Relaxed structures: I-42d AgInSe2(103) on Fm-3m BaO(100)

2 cells of AgInSe2(103) on 9 of BaO(100), with [3-1-1] along [011]; the film is strained by +4.1% and −1.7% in the plane and −1.3% along its normal. The learned potential PET-MAD placed the film on the substrate, for up to three pairs of terminations. DFT then relaxed up to 6 Å on each side of the interface, with the rest of the substrate held and the rest of the film rigid, and the same atoms of each slab alone.

The interface (28 Ag, 63 Ba, 28 In, 63 O and 56 Se atoms), relaxed in r2SCAN+rVV10:
238
Lattice="-11.702 0 0 -3.9007 -11.702 0 0 0 56" pbc="T T F"
Ba -11.703 -7.803 7.542
Ba -7.802 -7.803 7.542
Ba -3.901 -7.803 7.542
Ba -11.703 -3.902 7.542
Ba -7.802 -3.902 7.542
Ba -3.901 -3.902 7.542
Ba -7.802 -0.001 7.542
Ba -3.901 -0.001 7.542
Ba -0.001 -0.001 7.542
O -13.657 -9.76 7.68
O -9.757 -9.76 7.68
O -5.856 -9.76 7.68
O -9.757 -5.859 7.68
O -5.856 -5.859 7.68
O -1.955 -5.859 7.68
O -9.757 -1.959 7.68
O -5.856 -1.959 7.68
O -1.955 -1.959 7.68
O -11.709 -11.698 10.214
O -7.809 -11.698 10.214
O -3.908 -11.698 10.214
O -11.709 -7.797 10.214
O -7.809 -7.797 10.214
O -3.908 -7.797 10.214
O -11.709 -3.897 10.214
O -7.809 -3.897 10.214
O -3.908 -3.897 10.214
Ba -13.649 -9.748 10.272
Ba -9.749 -9.748 10.272
Ba -5.848 -9.748 10.272
Ba -13.649 -5.847 10.272
Ba -9.749 -5.847 10.272
Ba -5.848 -5.847 10.272
Ba -9.749 -1.947 10.272
Ba -5.848 -1.947 10.272
Ba -1.947 -1.947 10.272
O -13.652 -9.752 13.052
O -9.752 -9.752 13.052
O -5.851 -9.752 13.052
Ba -11.702 -7.801 13.052
Ba -7.801 -7.801 13.052
Ba -3.901 -7.801 13.052
O -9.752 -5.851 13.052
O -5.851 -5.851 13.052
O -1.95 -5.851 13.052
Ba -11.702 -3.901 13.052
Ba -7.801 -3.901 13.052
Ba -3.901 -3.901 13.052
O -9.752 -1.95 13.052
O -5.851 -1.95 13.052
O -1.95 -1.95 13.052
Ba -7.801 0 13.052
Ba -3.901 0 13.052
Ba 0 0 13.052
Ba -13.652 -9.752 15.81
Ba -9.752 -9.752 15.81
Ba -5.851 -9.752 15.81
O -11.702 -7.801 15.81
O -7.801 -7.801 15.81
O -3.901 -7.801 15.81
Ba -9.752 -5.851 15.81
Ba -5.851 -5.851 15.81
Ba -1.95 -5.851 15.81
O -11.702 -3.901 15.81
O -7.801 -3.901 15.81
O -3.901 -3.901 15.81
Ba -9.752 -1.95 15.81
Ba -5.851 -1.95 15.81
Ba -1.95 -1.95 15.81
O -7.801 0 15.81
O -3.901 0 15.81
O 0 0 15.81
O -13.652 -9.752 18.568
O -9.752 -9.752 18.568
O -5.851 -9.752 18.568
Ba -11.702 -7.801 18.568
Ba -7.801 -7.801 18.568
Ba -3.901 -7.801 18.568
O -9.752 -5.851 18.568
O -5.851 -5.851 18.568
O -1.95 -5.851 18.568
Ba -11.702 -3.901 18.568
Ba -7.801 -3.901 18.568
Ba -3.901 -3.901 18.568
O -9.752 -1.95 18.568
O -5.851 -1.95 18.568
O -1.95 -1.95 18.568
Ba -7.801 0 18.568
Ba -3.901 0 18.568
Ba 0 0 18.568
Ba -13.672 -9.73 21.301
Ba -9.728 -9.736 21.321
Ba -5.876 -9.731 21.313
Ba -1.959 -5.85 21.308
Ba -9.717 -5.836 21.33
Ba -9.748 -1.952 21.34
Ba -5.832 -1.956 21.304
Ba -2.003 -1.951 21.338
O -7.787 -11.685 21.421
O -11.663 -7.79 21.405
O -7.807 -7.799 21.406
O -3.904 -7.792 21.433
Ba -5.841 -5.841 21.383
O -3.867 -3.935 21.358
O -11.665 -0.033 21.354
O -7.851 -0.04 21.402
O -11.646 -3.854 21.455
O -7.84 -3.844 21.455
O -13.564 -5.884 23.826
O -5.636 -2.066 23.792
O -9.751 -9.768 23.888
O -13.6 -9.739 23.874
O -5.826 -9.698 23.887
O -9.584 -5.785 23.886
O -1.952 -1.929 23.941
Ba -4.032 -11.598 24.019
O -5.816 -5.838 23.961
Ba -11.654 -11.53 24.069
Ba -11.786 -7.864 24.081
Ba -11.862 -3.852 24.128
Ba -7.713 -7.948 24.18
Ba -3.89 -7.795 24.157
Ba -3.863 -3.926 24.201
Ba -7.512 -3.829 24.244
Ba -3.975 -0.071 24.162
O -9.978 -1.956 24.651
Se -9.734 -5.812 25.779
Se -2.174 -5.791 26.741
In -9.719 -1.692 26.676
Se -7.205 -1.462 26.826
Se -15.344 -11.379 27.278
Se -7.721 -10.264 27.831
In -11.311 -6.492 27.832
Se -5.918 -4.505 27.913
Ag -10.174 -11.204 28.225
Ag -8.466 -5.237 28.289
In -1.981 -0.31 28.257
In -3.997 -6.127 28.473
Se -11.789 -9.127 28.582
Se -10.315 -3.303 28.727
Ag -12.887 -4.413 28.943
Ag -14.028 -10.127 29.241
Se -4.45 -8.379 29.594
Se -2.724 -2.369 29.558
In -7.007 -8.894 29.966
In -5.33 -3.022 29.954
Se -8.596 -6.931 30.397
Se -6.811 -1.034 30.518
In -9.236 -2.029 30.72
In -11.031 -7.946 30.754
Se -12.623 -5.884 31.219
Se -14.657 -11.681 31.268
Ag -3.439 -6.783 31.463
Ag -1.528 -0.959 31.467
Se -6.961 -10.535 31.999
Se -5.011 -4.684 31.999
Ag -9.438 -11.424 32.381
Ag -7.487 -5.572 32.381
Se -11.139 -9.443 32.826
Se -9.189 -3.591 32.826
In -13.585 -10.323 33.206
In -11.635 -4.472 33.206
Se -3.521 -8.352 33.656
Se -1.571 -2.501 33.656
In -5.967 -9.239 34.031
In -4.017 -3.388 34.031
Se -7.534 -7.207 34.461
Se -5.584 -1.356 34.461
Ag -10.001 -8.103 34.838
Ag -8.051 -2.252 34.838
Se -11.643 -6.067 35.262
Se -9.693 -0.216 35.262
Ag -2.417 -6.955 35.644
Ag -0.467 -1.104 35.644
Se -6.069 -10.825 36.089
Se -4.119 -4.974 36.089
In -6.565 -5.855 36.47
In -4.614 -0.004 36.47
Se -10.153 -9.734 36.919
Se -8.203 -3.883 36.919
In -12.599 -10.621 37.294
In -10.649 -4.771 37.294
Se -14.166 -8.589 37.724
Se -12.216 -2.738 37.724
Ag -4.931 -9.486 38.101
Ag -2.981 -3.635 38.101
Se -6.573 -7.45 38.526
Se -4.623 -1.599 38.526
Ag -9.049 -8.338 38.907
Ag -7.099 -2.487 38.907
Se -10.751 -6.357 39.353
Se -8.801 -0.506 39.353
In -13.197 -7.237 39.733
In -11.246 -1.387 39.733
Se -5.083 -11.117 40.182
Se -3.133 -5.266 40.182
In -5.579 -6.153 40.557
In -3.628 -0.302 40.557
Se -9.096 -9.972 40.988
Se -7.146 -4.121 40.988
Ag -11.563 -10.869 41.364
Ag -9.613 -5.018 41.364
Se -13.205 -8.832 41.789
Se -11.255 -2.981 41.789
Ag -3.979 -9.721 42.171
Ag -2.029 -3.87 42.171
Se -5.681 -7.74 42.616
Se -3.731 -1.889 42.616
In -8.127 -8.62 42.996
In -6.176 -2.769 42.996
Se -9.765 -6.649 43.446
Se -7.814 -0.798 43.446
In -12.181 -7.634 43.854
In -10.231 -1.783 43.854
Se -3.89 -11.36 44.219
Se -1.94 -5.509 44.219
Ag -4.45 -6.184 44.533
Ag -2.499 -0.333 44.533
Se -8.226 -10.196 45.097
Se -6.276 -4.345 45.097
Ag -10.769 -11.545 45.73
Ag -8.819 -5.694 45.73
Se -12.213 -9.212 45.914
Se -10.263 -3.361 45.914
In -14.677 -10.131 46.352
Se -4.711 -8.107 46.416
In -12.727 -4.28 46.352
Se -2.761 -2.257 46.416
In -7.291 -8.368 46.654
In -5.34 -2.517 46.654
Ag -11.097 -7.271 47.395
Ag -9.146 -1.42 47.395
Ag -3.036 -6.709 47.634
Ag -1.086 -0.858 47.634
Se -8.607 -6.826 48.069
Se -6.657 -0.975 48.069
Se -14.696 -11.407 48.537
Se -12.746 -5.556 48.537

The strained slab of I-42d AgInSe2(103) alone (28 Ag, 28 In and 56 Se atoms), relaxed in r2SCAN+rVV10:
112
Lattice="-11.702 0 0 -3.9007 -11.702 0 0 0 35.84" pbc="T T F"
Se -9.818 -6.317 6.588
Se -7.863 -0.468 6.592
Se -4.074 -11.4 7.749
Se -2.123 -5.547 7.751
In -11.716 -7.079 7.908
In -9.764 -1.227 7.909
Ag -10.702 -11.646 8.833
Se -8.085 -10.396 8.783
Ag -8.765 -5.802 8.834
Se -6.136 -4.547 8.786
In -4.209 -6.176 9.058
In -2.259 -0.326 9.056
Se -11.976 -9.137 9.458
Se -10.024 -3.285 9.458
Ag -14.407 -10.159 9.675
Ag -12.455 -4.306 9.677
Se -4.593 -8.301 10.395
Se -2.642 -2.449 10.396
In -7.188 -8.915 10.705
In -5.238 -3.064 10.705
Se -8.713 -6.894 11.206
Se -6.762 -1.043 11.205
In -11.148 -7.856 11.556
In -9.196 -2.005 11.556
Se -14.621 -11.627 11.95
Se -12.671 -5.776 11.951
Ag -3.451 -6.755 12.259
Ag -1.499 -0.903 12.259
Se -6.991 -10.517 12.778
Se -5.04 -4.666 12.778
Ag -9.467 -11.406 13.16
Ag -7.517 -5.555 13.16
Se -11.169 -9.425 13.606
Se -9.219 -3.574 13.606
In -13.615 -10.305 13.986
In -11.664 -4.454 13.986
Se -3.551 -8.334 14.435
Se -1.6 -2.483 14.435
In -5.997 -9.221 14.81
In -4.046 -3.37 14.81
Se -7.564 -7.189 15.24
Se -5.614 -1.338 15.24
Ag -10.031 -8.085 15.617
Ag -8.08 -2.235 15.617
Se -11.672 -6.049 16.042
Se -9.722 -0.198 16.042
Ag -2.447 -6.937 16.424
Ag -0.496 -1.086 16.424
Se -6.099 -10.807 16.869
Se -4.149 -4.956 16.869
In -8.545 -11.688 17.249
In -6.594 -5.837 17.249
Se -10.183 -9.716 17.699
Se -8.232 -3.866 17.699
In -12.629 -10.604 18.073
In -10.678 -4.753 18.073
Se -14.196 -8.571 18.504
Se -12.246 -2.72 18.504
Ag -4.961 -9.468 18.88
Ag -3.01 -3.617 18.88
Se -6.602 -7.432 19.305
Se -4.652 -1.581 19.305
Ag -9.079 -8.32 19.687
Ag -7.128 -2.469 19.687
Se -10.781 -6.339 20.132
Se -8.83 -0.488 20.132
In -13.226 -7.22 20.512
In -11.276 -1.369 20.512
Se -5.113 -11.099 20.962
Se -3.162 -5.248 20.962
In -5.608 -6.135 21.337
In -3.658 -0.284 21.337
Se -9.126 -9.954 21.767
Se -7.176 -4.103 21.767
Ag -11.593 -10.851 22.144
Ag -9.642 -5 22.144
Se -13.234 -8.814 22.569
Se -11.284 -2.963 22.569
Ag -4.009 -9.703 22.95
Ag -2.058 -3.852 22.95
Se -5.711 -7.722 23.395
Se -3.76 -1.871 23.395
In -8.156 -8.602 23.776
In -6.206 -2.751 23.776
Se -9.794 -6.631 24.225
Se -7.844 -0.78 24.225
In -12.211 -7.616 24.633
In -10.261 -1.765 24.633
Se -3.92 -11.342 24.998
Se -1.969 -5.491 24.998
Ag -4.479 -6.166 25.312
Ag -2.529 -0.315 25.312
Se -8.255 -10.178 25.876
Se -6.305 -4.327 25.876
Ag -10.799 -11.527 26.509
Ag -8.848 -5.676 26.509
Se -12.243 -9.194 26.694
Se -10.293 -3.343 26.694
In -14.707 -10.113 27.132
In -12.756 -4.262 27.132
Se -4.741 -8.09 27.195
Se -2.79 -2.239 27.195
In -7.32 -8.35 27.433
In -5.37 -2.499 27.433
Ag -11.126 -7.253 28.175
Ag -9.176 -1.402 28.175
Ag -3.066 -6.691 28.413
Ag -1.116 -0.84 28.413
Se -8.637 -6.808 28.849
Se -6.687 -0.957 28.849
Se -14.726 -11.389 29.316
Se -12.775 -5.538 29.316

The interface (28 Ag, 63 Ba, 28 In, 63 O and 56 Se atoms), relaxed in r2SCAN+rVV10:
238
Lattice="-11.702 0 0 -3.9007 -11.702 0 0 0 56" pbc="T T F"
Ba -11.703 -7.803 7.143
Ba -7.802 -7.803 7.143
Ba -3.901 -7.803 7.143
Ba -11.703 -3.902 7.143
Ba -7.802 -3.902 7.143
Ba -3.901 -3.902 7.143
Ba -7.802 -0.001 7.143
Ba -3.901 -0.001 7.143
Ba -0.001 -0.001 7.143
O -13.657 -9.76 7.282
O -9.757 -9.76 7.282
O -5.856 -9.76 7.282
O -9.757 -5.859 7.282
O -5.856 -5.859 7.282
O -1.955 -5.859 7.282
O -9.757 -1.959 7.282
O -5.856 -1.959 7.282
O -1.955 -1.959 7.282
O -11.709 -11.698 9.815
O -7.809 -11.698 9.815
O -3.908 -11.698 9.815
O -11.709 -7.797 9.815
O -7.809 -7.797 9.815
O -3.908 -7.797 9.815
O -11.709 -3.897 9.815
O -7.809 -3.897 9.815
O -3.908 -3.897 9.815
Ba -13.649 -9.748 9.873
Ba -9.749 -9.748 9.873
Ba -5.848 -9.748 9.873
Ba -13.649 -5.847 9.873
Ba -9.749 -5.847 9.873
Ba -5.848 -5.847 9.873
Ba -9.749 -1.947 9.873
Ba -5.848 -1.947 9.873
Ba -1.947 -1.947 9.873
O -13.652 -9.752 12.653
O -9.752 -9.752 12.653
O -5.851 -9.752 12.653
Ba -11.702 -7.801 12.653
Ba -7.801 -7.801 12.653
Ba -3.901 -7.801 12.653
O -9.752 -5.851 12.653
O -5.851 -5.851 12.653
O -1.95 -5.851 12.653
Ba -11.702 -3.901 12.653
Ba -7.801 -3.901 12.653
Ba -3.901 -3.901 12.653
O -9.752 -1.95 12.653
O -5.851 -1.95 12.653
O -1.95 -1.95 12.653
Ba -7.801 0 12.653
Ba -3.901 0 12.653
Ba 0 0 12.653
Ba -13.652 -9.752 15.412
Ba -9.752 -9.752 15.412
Ba -5.851 -9.752 15.412
O -11.702 -7.801 15.412
O -7.801 -7.801 15.412
O -3.901 -7.801 15.412
Ba -9.752 -5.851 15.412
Ba -5.851 -5.851 15.412
Ba -1.95 -5.851 15.412
O -11.702 -3.901 15.412
O -7.801 -3.901 15.412
O -3.901 -3.901 15.412
Ba -9.752 -1.95 15.412
Ba -5.851 -1.95 15.412
Ba -1.95 -1.95 15.412
O -7.801 0 15.412
O -3.901 0 15.412
O 0 0 15.412
O -13.652 -9.752 18.17
O -9.752 -9.752 18.17
O -5.851 -9.752 18.17
Ba -11.702 -7.801 18.17
Ba -7.801 -7.801 18.17
Ba -3.901 -7.801 18.17
O -9.752 -5.851 18.17
O -5.851 -5.851 18.17
O -1.95 -5.851 18.17
Ba -11.702 -3.901 18.17
Ba -7.801 -3.901 18.17
Ba -3.901 -3.901 18.17
O -9.752 -1.95 18.17
O -5.851 -1.95 18.17
O -1.95 -1.95 18.17
Ba -7.801 0 18.17
Ba -3.901 0 18.17
Ba 0 0 18.17
Ba -13.647 -9.726 20.926
Ba -5.884 -9.72 20.909
Ba -5.82 -5.874 20.946
Ba -1.964 -5.892 20.901
Ba -5.846 -1.931 20.942
Ba -2.007 -1.939 20.886
O -11.688 -0.013 20.949
Ba -9.772 -9.742 20.974
O -3.912 -7.824 20.986
O -11.637 -7.742 21.023
Ba -9.736 -5.864 21.002
O -11.668 -3.908 20.989
O -7.823 -3.908 21.044
O -3.907 -3.891 21.026
Ba -9.736 -1.939 20.968
O -3.905 -0.001 20.988
O -7.85 -7.782 21.06
O -7.839 -0.025 21.066
O -1.993 -5.882 23.401
O -9.798 -9.771 23.537
O -13.585 -9.68 23.453
O -5.83 -9.727 23.472
O -5.828 -5.912 23.485
O -5.832 -1.918 23.518
O -1.957 -1.94 23.471
Ba -4.031 -11.606 23.583
Ba -11.877 -3.826 23.576
Ba -7.565 -3.885 23.687
O -9.72 -2.06 23.682
Ba -3.949 -0.054 23.723
Ba -11.723 -11.608 23.755
Ba -7.726 -7.909 23.791
Ba -11.757 -7.848 23.819
Ba -3.878 -7.802 23.756
Ba -3.859 -3.943 23.756
O -9.662 -5.884 23.992
Ag -9.816 -2.238 25.795
Ag -9.764 -5.168 25.917
Se -12.965 -5.534 26.228
Se -14.722 -11.597 26.584
Se -7.36 -10.115 26.773
Se -5.585 -4.349 26.849
Ag -3.572 -5.89 27.334
Ag -1.563 -0.058 27.389
Se -11.469 -9.181 27.611
In -7.639 -5.349 27.861
In -9.453 -10.684 28.041
Se -9.598 -3.592 27.99
In -13.756 -10.222 28.433
In -12.136 -4.554 28.387
Se -3.678 -8.168 28.764
Se -1.814 -2.341 28.809
Ag -4.27 -3.42 28.937
Ag -6.102 -9.293 28.961
Se -5.753 -1.129 29.474
Se -7.776 -7.188 29.633
Ag -10.369 -8.142 29.781
Ag -8.192 -2.029 30.015
Se -11.927 -6.069 30.501
Se -9.967 -0.152 30.481
In -2.691 -6.882 30.795
In -0.732 -1.04 30.771
Se -6.237 -10.726 31.212
Se -4.305 -4.864 31.197
In -8.655 -11.656 31.602
In -6.704 -5.805 31.602
Se -10.222 -9.624 32.032
Se -8.272 -3.773 32.032
Ag -12.689 -10.521 32.408
Ag -10.739 -4.67 32.408
Se -14.33 -8.484 32.833
Se -12.38 -2.633 32.833
Ag -5.105 -9.373 33.215
Ag -3.155 -3.522 33.215
Se -6.807 -7.392 33.66
Se -4.856 -1.541 33.66
In -9.252 -8.272 34.041
In -7.302 -2.421 34.041
Se -10.89 -6.301 34.49
Se -8.94 -0.45 34.49
In -13.336 -7.188 34.865
In -11.386 -1.337 34.865
Se -5.152 -11.007 35.295
Se -3.202 -5.156 35.295
Ag -5.668 -6.053 35.672
Ag -3.718 -0.202 35.672
Se -9.261 -9.867 36.096
Se -7.31 -4.016 36.096
Ag -11.737 -10.756 36.478
Ag -9.787 -4.904 36.478
Se -13.439 -8.774 36.924
Se -11.488 -2.924 36.924
In -4.182 -9.655 37.304
In -2.232 -3.804 37.304
Se -5.82 -7.684 37.753
Se -3.87 -1.833 37.753
In -8.266 -8.571 38.128
In -6.316 -2.72 38.128
Se -9.834 -6.539 38.559
Se -7.883 -0.688 38.559
Ag -12.3 -7.435 38.935
Ag -10.35 -1.584 38.935
Se -4.191 -11.25 39.36
Se -2.24 -5.399 39.36
Ag -4.716 -6.287 39.742
Ag -2.766 -0.436 39.742
Se -8.369 -10.157 40.187
Se -6.418 -4.306 40.187
In -10.814 -11.038 40.567
In -8.864 -5.187 40.567
Se -12.452 -9.066 41.017
Se -10.502 -3.215 41.017
In -14.898 -9.954 41.392
In -12.948 -4.103 41.392
Se -4.764 -7.921 41.822
Se -2.813 -2.07 41.822
Ag -7.231 -8.818 42.198
Ag -5.28 -2.967 42.198
Se -8.872 -6.782 42.623
Se -6.922 -0.931 42.623
Ag -11.348 -7.67 43.005
Ag -9.398 -1.819 43.005
Se -14.973 -11.511 43.493
Se -13.023 -5.66 43.493
In -3.739 -6.641 43.829
In -1.789 -0.79 43.829
Se -7.308 -10.463 44.243
Se -5.358 -4.612 44.243
In -9.688 -11.43 44.659
In -7.737 -5.579 44.659
Se -11.455 -9.486 44.98
Se -9.505 -3.635 44.98
Ag -13.972 -10.203 45.683
Ag -12.021 -4.352 45.683
Se -3.832 -8.079 45.977
Se -1.881 -2.228 45.977
In -10.464 -7.575 46.338
In -8.514 -1.724 46.338
Ag -6.56 -9.714 46.601
Se -7.97 -7.208 46.645
Ag -4.61 -3.863 46.601
Se -6.019 -1.357 46.645
In -2.796 -6.26 47.478
In -0.846 -0.409 47.478
Se -11.903 -6.036 47.737
Se -9.953 -0.185 47.737
Se -5.779 -10.396 48.881
Se -3.829 -4.545 48.881

The strained slab of I-42d AgInSe2(103) alone (28 Ag, 28 In and 56 Se atoms), relaxed in r2SCAN+rVV10:
112
Lattice="-11.702 0 0 -3.9007 -11.702 0 0 0 36" pbc="T T F"
Se -14.775 -11.24 6.592
Se -12.826 -5.388 6.592
Se -7.33 -10.291 7.197
Se -5.38 -4.44 7.197
Ag -11.977 -7.513 7.493
Ag -10.028 -1.663 7.494
Ag -3.363 -6.037 7.772
Ag -1.412 -0.185 7.772
In -9.316 -11.018 8.468
In -7.368 -5.167 8.467
In -13.979 -10.322 8.816
Se -11.413 -9.534 8.804
In -12.029 -4.471 8.816
Se -9.463 -3.682 8.807
Se -3.762 -8.198 9.286
Se -1.812 -2.346 9.286
Ag -6.221 -9.461 9.41
Ag -4.271 -3.611 9.409
Se -7.67 -7.154 10.082
Se -5.718 -1.303 10.081
Ag -10.195 -7.811 10.586
Ag -8.243 -1.958 10.588
Se -12.028 -5.958 10.973
Se -10.078 -0.107 10.973
In -2.727 -6.94 11.308
In -0.777 -1.089 11.308
Se -6.25 -10.748 11.744
Se -4.3 -4.897 11.744
In -8.656 -11.685 12.141
In -6.706 -5.834 12.141
Se -10.223 -9.653 12.572
Se -8.273 -3.802 12.572
Ag -12.69 -10.55 12.948
Ag -10.74 -4.699 12.948
Se -14.332 -8.513 13.373
Se -12.382 -2.662 13.373
Ag -5.106 -9.402 13.755
Ag -3.156 -3.551 13.755
Se -6.808 -7.421 14.2
Se -4.858 -1.57 14.2
In -9.254 -8.301 14.581
In -7.304 -2.45 14.581
Se -10.892 -6.33 15.03
Se -8.941 -0.479 15.03
In -13.338 -7.217 15.405
In -11.387 -1.366 15.405
Se -5.154 -11.036 15.835
Se -3.203 -5.185 15.835
Ag -5.67 -6.082 16.212
Ag -3.72 -0.231 16.212
Se -9.262 -9.896 16.637
Se -7.312 -4.045 16.637
Ag -11.738 -10.784 17.018
Ag -9.788 -4.933 17.018
Se -13.44 -8.803 17.464
Se -11.49 -2.952 17.464
In -4.184 -9.684 17.844
In -2.234 -3.833 17.844
Se -5.822 -7.713 18.293
Se -3.871 -1.861 18.293
In -8.268 -8.6 18.668
In -6.317 -2.749 18.668
Se -9.835 -6.567 19.099
Se -7.885 -0.716 19.099
Ag -12.302 -7.464 19.475
Ag -10.352 -1.613 19.475
Se -4.192 -11.279 19.9
Se -2.242 -5.428 19.9
Ag -4.718 -6.316 20.282
Ag -2.768 -0.465 20.282
Se -8.37 -10.186 20.727
Se -6.42 -4.335 20.727
In -10.816 -11.067 21.107
In -8.866 -5.216 21.107
Se -12.454 -9.095 21.557
Se -10.504 -3.244 21.557
In -14.9 -9.982 21.932
In -12.949 -4.131 21.932
Se -4.765 -7.95 22.362
Se -2.815 -2.099 22.362
Ag -7.232 -8.847 22.738
Ag -5.282 -2.996 22.738
Se -8.874 -6.81 23.163
Se -6.923 -0.959 23.163
Ag -11.35 -7.699 23.545
Ag -9.4 -1.848 23.545
Se -14.975 -11.539 24.033
Se -13.024 -5.688 24.033
In -3.741 -6.67 24.369
In -1.79 -0.819 24.369
Se -7.31 -10.492 24.783
Se -5.359 -4.64 24.783
In -9.689 -11.458 25.199
In -7.739 -5.607 25.199
Se -11.457 -9.515 25.52
Se -9.506 -3.664 25.52
Ag -13.973 -10.232 26.223
Ag -12.023 -4.381 26.223
Se -3.833 -8.108 26.517
Se -1.883 -2.257 26.517
In -10.466 -7.604 26.878
In -8.515 -1.753 26.878
Ag -6.562 -9.743 27.141
Ag -4.611 -3.892 27.141
Se -7.971 -7.236 27.185
Se -6.021 -1.385 27.185
In -2.798 -6.289 28.018
In -0.848 -0.438 28.018
Se -11.905 -6.065 28.277
Se -9.954 -0.214 28.277
Se -5.781 -10.425 29.421
Se -3.831 -4.574 29.421
